Relaxed structures from a DFT study of B on In's site at the P core of the Lomer edge dislocation in InP (F-43m)

They can include metastable forms and reference structures, such as a clean host or a free molecule. Learned potentials proposed many of the starting structures, and made any amorphous part.

The defect in the dipole's cell (BIn279P280), relaxed in r2SCAN:
560
Lattice="20.6708 -20.9767 -2.0937 20.6722 20.9767 2.0832 0 0 16.707" pbc="T T T"
In 20.694 -18.763 -0.006
P 22.853 -17.259 -0.006
P 18.717 -17.211 -0.005
In 21.26 -12.772 -0.005
In 25.395 -12.8 -0.006
In 17.202 -12.646 0.001
In 13.101 -12.493 -0.036
P 23.346 -11.258 -0.006
P 27.554 -11.343 -0.007
P 19.277 -11.203 -0.003
P 11.018 -11.105 -0.01
P 15.202 -11.13 -0.016
In 8.95 -6.917 -0.001
In 13.092 -6.916 -0.001
In 17.185 -6.837 -0.001
In 21.2 -6.741 -0.004
In 25.364 -6.722 -0.006
In 29.584 -6.642 -0.008
In 33.8 -6.644 -0.009
P 11.021 -5.535 -0.001
P 6.932 -5.434 -0.004
P 15.111 -5.434 0
P 19.123 -5.232 -0.003
P 23.236 -5.224 -0.005
P 27.423 -5.155 -0.01
P 35.969 -5.17 -0.01
P 31.69 -5.047 -0.006
In 9.65 -1.225 0
In 12.39 -1.224 -0.001
In 1.557 -0.766 0
In 5.72 -0.846 -0.001
In 16.32 -0.845 -0.004
In 20.475 -0.764 -0.007
In 24.671 -0.738 -0.007
In 38.677 -0.732 -0.009
In 34.353 -0.615 -0.035
P 29.39 -2.017 2.019
In 29.902 2.783 1.961
In 33.432 2.754 2.039
In 25.553 8.272 2.039
P 20.229 -20.209 2.083
In 23.121 -15.783 2.082
In 18.998 -15.742 2.083
P 25.278 -14.309 2.083
P 21.107 -14.248 2.084
P 17.105 -14.09 2.083
In 19.291 -9.757 2.087
In 23.366 -9.752 2.083
In 27.55 -9.79 2.082
In 11.021 -9.701 2.081
In 15.203 -9.715 2.073
P 8.921 -8.332 2.082
P 13.118 -8.329 2.084
P 17.257 -8.269 2.081
P 21.31 -8.22 2.085
P 25.455 -8.245 2.082
P 29.623 -8.197 2.082
In 11.021 -4.129 2.088
In 7.063 -4.018 2.086
In 14.98 -4.016 2.089
In 18.897 -3.768 2.086
In 23.018 -3.737 2.084
In 27.293 -3.607 2.055
In 36.116 -3.646 2.072
In 31.684 -3.473 2.069
P 9.07 -2.578 2.087
P 12.971 -2.577 2.087
P 5.253 -2.281 2.087
P 16.789 -2.279 2.085
P 20.881 -2.222 2.082
P 25.047 -2.202 2.081
P 38.339 -2.207 2.079
P 34.013 -2.089 2.065
In 8.502 2.009 2.087
In 13.54 2.01 2.085
In 4.207 2.182 2.088
In 17.832 2.183 2.085
In 22.009 2.213 2.087
In 26.095 2.251 2.09
In 37.269 2.252 2.078
P 11.021 3.211 2.086
P 6.455 3.613 2.088
P 15.586 3.613 2.084
P 19.855 3.717 2.084
P 23.982 3.764 2.085
P 27.794 4.076 2.07
P 35.551 4.06 2.073
P 31.68 4.487 2.074
In 8.945 8.014 2.086
In 13.105 8.012 2.084
In 17.329 8.171 2.08
In 21.471 8.194 2.076
In 29.587 8.512 2.072
P 11.025 9.61 2.086
P 15.168 9.629 2.083
P 19.383 9.707 2.08
P 23.474 9.736 2.064
P 27.491 9.866 2.072
In 25.528 14.143 2.08
In 17.358 14.243 2.083
In 21.519 14.228 2.08
P 19.482 15.747 2.082
P 23.59 15.747 2.081
P 30.567 1.407 4.104
P 32.797 1.388 4.149
In 20.701 -18.763 4.171
P 22.858 -17.258 4.171
P 18.726 -17.209 4.172
In 21.262 -12.769 4.173
In 25.395 -12.799 4.172
In 17.2 -12.656 4.174
In 13.127 -12.454 4.174
P 23.348 -11.254 4.174
P 27.553 -11.34 4.172
P 19.275 -11.207 4.173
P 11.02 -11.1 4.174
P 15.226 -11.105 4.174
In 8.95 -6.927 4.174
In 13.091 -6.924 4.175
In 17.178 -6.848 4.174
In 21.2 -6.74 4.172
In 25.372 -6.71 4.163
In 29.585 -6.633 4.166
In 33.8 -6.637 4.165
P 11.02 -5.542 4.174
P 6.933 -5.442 4.172
P 15.108 -5.438 4.175
P 19.116 -5.239 4.172
P 23.237 -5.223 4.171
P 35.969 -5.163 4.163
P 27.431 -5.135 4.151
P 31.691 -5.036 4.159
In 9.652 -1.224 4.175
In 12.391 -1.224 4.175
In 1.567 -0.767 4.176
In 5.723 -0.847 4.175
In 16.318 -0.847 4.173
In 20.473 -0.769 4.171
In 24.684 -0.733 4.17
In 38.7 -0.734 4.167
In 28.977 -0.627 4.16
In 34.409 -0.635 4.163
P 7.934 0.618 4.176
P 14.108 0.618 4.173
P 3.752 0.737 4.176
P 18.289 0.737 4.172
P 22.481 0.766 4.173
P 26.696 0.831 4.173
P 36.685 0.828 4.167
In 11.021 4.807 4.174
In 6.652 5.106 4.177
In 15.39 5.105 4.172
In 19.591 5.193 4.172
In 23.711 5.231 4.171
In 27.696 5.501 4.166
In 35.677 5.495 4.164
In 31.683 5.824 4.174
P 8.919 6.448 4.176
P 13.124 6.447 4.174
P 17.435 6.667 4.172
P 21.605 6.726 4.172
P 25.6 6.889 4.166
P 29.582 7.135 4.17
P 33.79 7.129 4.165
In 11.023 11.176 4.174
In 15.169 11.182 4.171
In 19.358 11.213 4.169
In 23.436 11.196 4.154
In 27.498 11.272 4.162
P 17.268 12.721 4.171
P 21.417 12.74 4.164
P 25.447 12.715 4.164
P 13.095 12.777 4.173
In 19.701 17.234 4.171
In 23.818 17.209 4.17
P 21.833 18.754 4.171
P 20.229 -20.209 6.259
In 23.121 -15.783 6.26
In 18.998 -15.743 6.261
P 25.278 -14.309 6.26
P 21.107 -14.248 6.26
P 17.105 -14.09 6.263
In 19.293 -9.756 6.26
In 27.551 -9.784 6.259
In 11.022 -9.701 6.268
In 15.204 -9.715 6.275
In 23.372 -9.744 6.26
P 8.921 -8.332 6.265
P 13.118 -8.329 6.266
P 17.258 -8.268 6.268
P 21.311 -8.219 6.26
P 25.462 -8.23 6.259
P 29.623 -8.188 6.258
In 11.021 -4.129 6.26
In 7.063 -4.019 6.258
In 14.979 -4.018 6.263
In 18.894 -3.77 6.259
In 23.016 -3.736 6.259
In 36.122 -3.654 6.256
In 27.272 -3.643 6.258
In 31.693 -3.496 6.257
P 9.071 -2.578 6.261
P 12.971 -2.578 6.262
P 5.254 -2.281 6.262
P 16.788 -2.281 6.261
P 20.877 -2.225 6.259
P 25.046 -2.203 6.259
P 38.344 -2.209 6.254
P 29.372 -2.089 6.258
P 34.021 -2.101 6.256
In 8.503 2.009 6.264
In 13.539 2.009 6.261
In 4.21 2.182 6.264
In 17.83 2.181 6.26
In 22.007 2.212 6.259
In 26.096 2.25 6.259
In 37.282 2.251 6.255
In 29.911 2.751 6.257
In 33.458 2.752 6.257
P 11.021 3.211 6.263
P 6.457 3.613 6.265
P 15.584 3.613 6.26
P 19.852 3.717 6.26
P 23.981 3.765 6.259
P 27.806 4.067 6.258
P 35.567 4.064 6.257
P 31.685 4.465 6.257
In 8.943 8.016 6.264
In 13.099 8.015 6.262
In 17.318 8.176 6.261
In 21.453 8.201 6.26
In 25.509 8.324 6.258
In 29.58 8.529 6.258
P 11.021 9.614 6.264
P 15.16 9.634 6.262
P 19.368 9.715 6.261
P 23.435 9.769 6.258
P 27.48 9.877 6.258
In 25.529 14.134 6.257
In 17.358 14.245 6.259
In 21.524 14.217 6.259
P 19.488 15.741 6.259
P 23.592 15.741 6.258
In 20.694 -18.764 8.349
P 22.853 -17.26 8.348
P 18.717 -17.211 8.349
In 21.262 -12.77 8.348
In 25.396 -12.799 8.348
In 17.203 -12.646 8.346
P 23.348 -11.255 8.346
P 27.555 -11.34 8.346
P 19.278 -11.203 8.348
In 8.95 -6.917 8.348
In 21.202 -6.74 8.348
In 29.585 -6.633 8.349
In 33.799 -6.637 8.349
P 6.932 -5.434 8.348
P 23.238 -5.222 8.347
P 35.968 -5.162 8.35
In 9.652 -1.226 8.35
In 16.318 -0.848 8.35
In 20.473 -0.77 8.349
In 24.684 -0.733 8.348
In 38.7 -0.735 8.342
In 34.409 -0.635 8.35
P 14.107 0.617 8.349
P 18.289 0.736 8.348
P 22.481 0.766 8.346
P 26.696 0.831 8.345
P 36.685 0.828 8.343
In 15.39 5.105 8.349
In 19.591 5.193 8.348
In 23.711 5.231 8.347
In 27.696 5.501 8.349
In 35.677 5.494 8.349
In 31.684 5.824 8.342
P 17.435 6.666 8.348
P 21.605 6.725 8.348
P 29.582 7.135 8.345
P 33.79 7.129 8.35
P 25.447 12.716 8.35
In 19.704 17.232 8.347
In 23.819 17.208 8.345
P 21.836 18.754 8.347
In 13.101 -12.493 8.384
P 11.018 -11.105 8.359
P 15.202 -11.13 8.364
In 13.093 -6.915 8.351
In 17.186 -6.836 8.351
In 25.373 -6.71 8.354
P 11.021 -5.535 8.351
P 15.111 -5.433 8.353
P 19.124 -5.231 8.35
P 27.432 -5.135 8.365
P 31.691 -5.035 8.356
In 12.391 -1.226 8.35
In 1.567 -0.768 8.352
In 5.724 -0.847 8.351
In 28.977 -0.627 8.356
P 7.934 0.617 8.352
P 3.752 0.736 8.352
P 30.566 1.407 8.411
P 32.797 1.389 8.366
In 11.021 4.807 8.351
In 6.652 5.106 8.354
P 8.919 6.448 8.352
P 13.124 6.447 8.35
P 25.599 6.889 8.35
In 11.023 11.18 8.351
In 15.167 11.187 8.351
In 19.356 11.216 8.351
In 23.436 11.197 8.363
In 27.498 11.272 8.353
P 17.266 12.726 8.351
P 21.417 12.741 8.354
P 13.093 12.785 8.351
P 20.214 -20.21 10.437
In 23.12 -15.784 10.437
In 18.996 -15.745 10.438
P 25.278 -14.31 10.436
P 21.106 -14.249 10.437
P 17.116 -14.077 10.436
In 19.294 -9.755 10.437
In 23.368 -9.752 10.436
In 27.551 -9.79 10.435
In 11.021 -9.687 10.438
In 15.212 -9.701 10.437
P 8.922 -8.32 10.439
P 13.122 -8.322 10.439
P 17.266 -8.26 10.439
P 21.313 -8.219 10.437
P 25.457 -8.244 10.435
P 29.624 -8.197 10.434
In 11.022 -4.126 10.439
In 7.064 -4.015 10.437
In 14.98 -4.015 10.442
In 18.898 -3.765 10.439
In 23.019 -3.738 10.435
In 36.115 -3.645 10.44
In 31.683 -3.472 10.445
P 9.071 -2.576 10.439
P 12.972 -2.575 10.441
P 5.254 -2.279 10.44
P 16.79 -2.278 10.44
P 20.882 -2.22 10.44
P 25.047 -2.202 10.437
P 38.338 -2.205 10.433
P 34.013 -2.088 10.448
In 8.502 2.009 10.441
In 13.54 2.009 10.437
In 4.207 2.182 10.441
In 17.832 2.182 10.436
In 22.009 2.213 10.432
In 26.095 2.25 10.429
In 37.269 2.251 10.433
P 11.021 3.211 10.439
P 6.455 3.612 10.442
P 15.586 3.612 10.436
P 19.855 3.717 10.436
P 23.982 3.764 10.434
P 27.794 4.075 10.445
P 35.551 4.06 10.441
P 31.68 4.486 10.441
In 8.945 8.015 10.44
In 13.104 8.013 10.439
In 17.329 8.172 10.439
In 21.471 8.194 10.442
In 29.587 8.512 10.443
P 11.025 9.613 10.439
P 15.168 9.631 10.438
P 19.382 9.709 10.439
P 27.491 9.866 10.443
In 25.529 14.143 10.435
In 17.356 14.247 10.44
In 21.519 14.228 10.438
P 19.482 15.748 10.438
P 23.59 15.747 10.436
In 27.293 -3.606 10.461
P 29.39 -2.017 10.496
In 33.432 2.754 10.477
In 25.553 8.272 10.477
P 23.474 9.736 10.453
In 29.902 2.782 10.554
In 20.685 -18.763 12.525
P 22.847 -17.26 12.524
P 18.704 -17.212 12.525
In 21.262 -12.772 12.525
In 25.396 -12.8 12.524
In 17.205 -12.645 12.527
In 13.126 -12.452 12.527
P 23.348 -11.257 12.524
P 27.555 -11.343 12.523
P 19.281 -11.202 12.526
P 11.026 -11.087 12.528
P 15.225 -11.105 12.528
In 8.951 -6.914 12.527
In 13.093 -6.916 12.529
In 17.184 -6.837 12.528
In 21.2 -6.741 12.525
In 25.365 -6.722 12.523
In 29.584 -6.642 12.523
In 33.8 -6.644 12.522
P 11.022 -5.534 12.528
P 6.932 -5.432 12.526
P 15.111 -5.433 12.53
P 19.123 -5.232 12.527
P 23.237 -5.224 12.524
P 27.424 -5.155 12.526
P 35.969 -5.17 12.522
P 31.69 -5.047 12.521
In 9.651 -1.224 12.528
In 12.391 -1.223 12.53
In 1.557 -0.765 12.529
In 5.72 -0.846 12.529
In 16.321 -0.845 12.528
In 20.475 -0.764 12.529
In 24.671 -0.738 12.525
In 38.676 -0.731 12.521
In 34.354 -0.614 12.548
P 7.932 0.618 12.529
P 14.11 0.618 12.525
P 3.746 0.736 12.53
P 18.293 0.737 12.524
P 22.486 0.767 12.519
P 26.674 0.822 12.51
P 36.651 0.831 12.521
In 11.026 4.806 12.528
In 6.653 5.105 12.53
In 15.404 5.104 12.527
In 19.619 5.187 12.53
In 23.757 5.221 12.534
In 35.693 5.514 12.511
P 8.921 6.447 12.528
P 13.133 6.444 12.527
P 17.455 6.66 12.527
P 21.641 6.713 12.528
P 29.596 7.127 12.539
In 11.024 11.175 12.528
In 15.17 11.182 12.527
In 19.359 11.214 12.526
In 23.434 11.205 12.526
In 27.502 11.282 12.524
P 17.269 12.721 12.526
P 21.415 12.745 12.526
P 25.447 12.721 12.523
P 13.096 12.777 12.527
In 19.699 17.237 12.527
In 23.818 17.212 12.524
P 21.833 18.756 12.524
In 28.988 -0.504 12.595
P 32.701 1.417 12.59
In 27.813 5.379 12.621
In 31.649 5.745 12.586
P 25.702 6.809 12.566
P 33.749 7.077 12.562
P 30.471 1.655 12.881
P 20.214 -20.21 14.614
In 23.119 -15.784 14.612
In 18.996 -15.745 14.613
P 25.277 -14.31 14.613
P 21.105 -14.25 14.613
P 17.116 -14.077 14.617
In 19.294 -9.755 14.616
In 23.367 -9.753 14.613
In 27.55 -9.791 14.612
In 11.021 -9.687 14.617
In 15.211 -9.701 14.618
P 8.922 -8.321 14.616
P 13.122 -8.322 14.618
P 17.265 -8.26 14.617
P 21.312 -8.219 14.614
P 25.456 -8.245 14.612
P 29.624 -8.199 14.611
In 11.021 -4.126 14.617
In 7.063 -4.015 14.615
In 14.979 -4.015 14.619
In 18.896 -3.767 14.615
In 23.015 -3.74 14.613
In 36.119 -3.656 14.61
In 27.272 -3.635 14.612
In 31.675 -3.499 14.611
P 9.071 -2.575 14.617
P 12.971 -2.576 14.618
P 5.252 -2.279 14.617
P 16.789 -2.279 14.616
P 20.88 -2.222 14.614
P 25.042 -2.205 14.613
P 38.333 -2.206 14.609
P 29.367 -2.078 14.611
P 34.003 -2.118 14.61
In 8.502 2.009 14.618
In 13.557 2.011 14.615
In 4.203 2.182 14.618
In 17.875 2.186 14.614
In 22.112 2.221 14.613
In 26.285 2.257 14.613
In 37.25 2.252 14.609
B 30.109 2.832 14.613
In 33.471 2.799 14.61
P 11.028 3.21 14.616
P 6.454 3.612 14.618
P 15.613 3.61 14.614
P 19.92 3.708 14.614
P 24.131 3.753 14.613
P 28.31 3.769 14.611
P 35.564 4.1 14.61
P 31.458 4.243 14.611
In 8.946 8.013 14.616
In 13.106 8.012 14.615
In 17.331 8.17 14.613
In 21.472 8.193 14.613
In 25.536 8.296 14.612
In 29.591 8.538 14.611
P 11.026 9.61 14.615
P 15.17 9.629 14.614
P 19.384 9.707 14.613
P 23.462 9.75 14.612
P 27.487 9.878 14.611
In 25.529 14.143 14.611
In 17.359 14.243 14.614
In 21.52 14.229 14.613
P 19.482 15.748 14.614
P 23.59 15.747 14.612
P 30.47 1.656 16.341
In 28.987 -0.505 16.627
P 32.702 1.418 16.632
In 27.812 5.378 16.6
In 31.65 5.744 16.635
P 7.932 0.618 16.706
P 14.109 0.618 16.705
P 3.746 0.736 16.707
P 18.293 0.737 16.705
P 22.486 0.767 16.707
P 26.674 0.822 16.716
P 36.651 0.83 16.697
In 11.026 4.806 16.703
In 6.652 5.105 16.706
In 15.404 5.104 16.7
In 19.619 5.187 16.697
In 23.757 5.221 16.692
In 35.693 5.514 16.71
P 8.921 6.446 16.705
P 13.133 6.444 16.702
P 17.455 6.659 16.7
P 21.641 6.713 16.697
P 25.702 6.809 16.658
P 29.596 7.126 16.683
P 33.75 7.078 16.66
In 11.024 11.173 16.704
In 15.171 11.181 16.702
In 19.36 11.213 16.701
In 23.434 11.205 16.697
In 27.502 11.282 16.698
P 17.27 12.72 16.702
P 21.415 12.745 16.7
P 25.447 12.721 16.699
P 13.096 12.776 16.703
In 19.698 17.238 16.702
In 23.816 17.212 16.7
P 21.831 18.756 16.701
